Relaxed crystal structures

Rh (P63/mmc), relaxed in PBE:
{"group": "P6_3/mmc", "cell": {"a": 2.723, "c": 4.391}, "sites": [["Rh", "2c", "1/3", "2/3", 0.25]]}

NbRh3 (P63/mmc), relaxed in PBE:
{"group": "P6_3/mmc", "cell": {"a": 5.538, "c": 4.438}, "sites": [["Nb", "2c", "1/3", "2/3", 0.25], ["Rh", "6h", 0.8356, 0.6712, 0.25]]}

NbRh5 (P-62m), relaxed in PBE:
{"group": "P-62m", "cell": {"a": 4.797, "c": 4.39}, "sites": [["Nb", "1a", 0, 0, 0], ["Rh", "2c", "1/3", "2/3", 0], ["Rh", "3g", 0.3425, 0, 0.5]]}

NbRh11 (P-62m), relaxed in PBE:
{"group": "P-62m", "cell": {"a": 4.758, "c": 8.776}, "sites": [["Nb", "1a", 0, 0, 0], ["Rh", "2c", "1/3", "2/3", 0], ["Rh", "6i", 0.3378, 0, 0.2488], ["Rh", "1b", 0, 0, 0.5], ["Rh", "2d", "1/3", "2/3", 0.5]]}

NbRh2 (Pnma), relaxed in PBE:
{"group": "Pnma", "cell": {"a": 5.538, "b": 3.971, "c": 8.34}, "sites": [["Nb", "4c", 0.3398, 0.25, 0.1015], ["Rh", "4c", 0.8558, 0.25, 0.0765], ["Rh", "4c", 0.8976, 0.25, 0.7393]]}

NbRh (Pmma), relaxed in PBE:
{"group": "Pmma", "cell": {"a": 13.753, "b": 2.858, "c": 4.85}, "sites": [["Nb", "2f", 0.25, 0.5, 0.455], ["Nb", "4j", 0.0845, 0.5, 0.8296], ["Rh", "2e", 0.25, 0, 0.9657], ["Rh", "4i", 0.0827, 0, 0.3276]]}

NbRh4 (I4/m), relaxed in PBE:
{"group": "I4/m", "cell": {"a": 6.119, "c": 3.93}, "sites": [["Nb", "2a", 0, 0, 0], ["Rh", "8h", 0.1967, 0.3981, 0]]}

NbRh3 (I4/mmm), relaxed in PBE:
{"group": "I4/mmm", "cell": {"a": 3.909, "c": 7.769}, "sites": [["Nb", "2a", 0, 0, 0], ["Rh", "2b", 0, 0, 0.5], ["Rh", "4d", 0, 0.5, 0.25]]}

Nb3Rh17 (R-3m), relaxed in PBE:
{"group": "R-3m", "cell": {"a": 5.482, "c": 33.42}, "sites": [["Nb", "3a", 0, 0, 0], ["Rh", "9e", 0.5, 0, 0], ["Nb", "6c", 0, 0, 0.4006], ["Rh", "18h", 0.833, 0.167, 0.0669], ["Rh", "6c", 0, 0, 0.1315], ["Rh", "18h", 0.4995, 0.5005, 0.1337]]}

NbRh5 (R-3m), relaxed in PBE:
{"group": "R-3m", "cell": {"a": 5.503, "c": 19.958}, "sites": [["Rh", "3a", 0, 0, 0], ["Rh", "9e", 0.5, 0, 0], ["Nb", "6c", 0, 0, 0.2187], ["Rh", "18h", 0.4991, 0.5009, 0.2224]]}

NbRh4 (R-3m), relaxed in PBE:
{"group": "R-3m", "cell": {"a": 2.758, "c": 33.75}, "sites": [["Nb", "3a", 0, 0, 0], ["Rh", "6c", 0, 0, 0.4012], ["Rh", "6c", 0, 0, 0.1986]]}
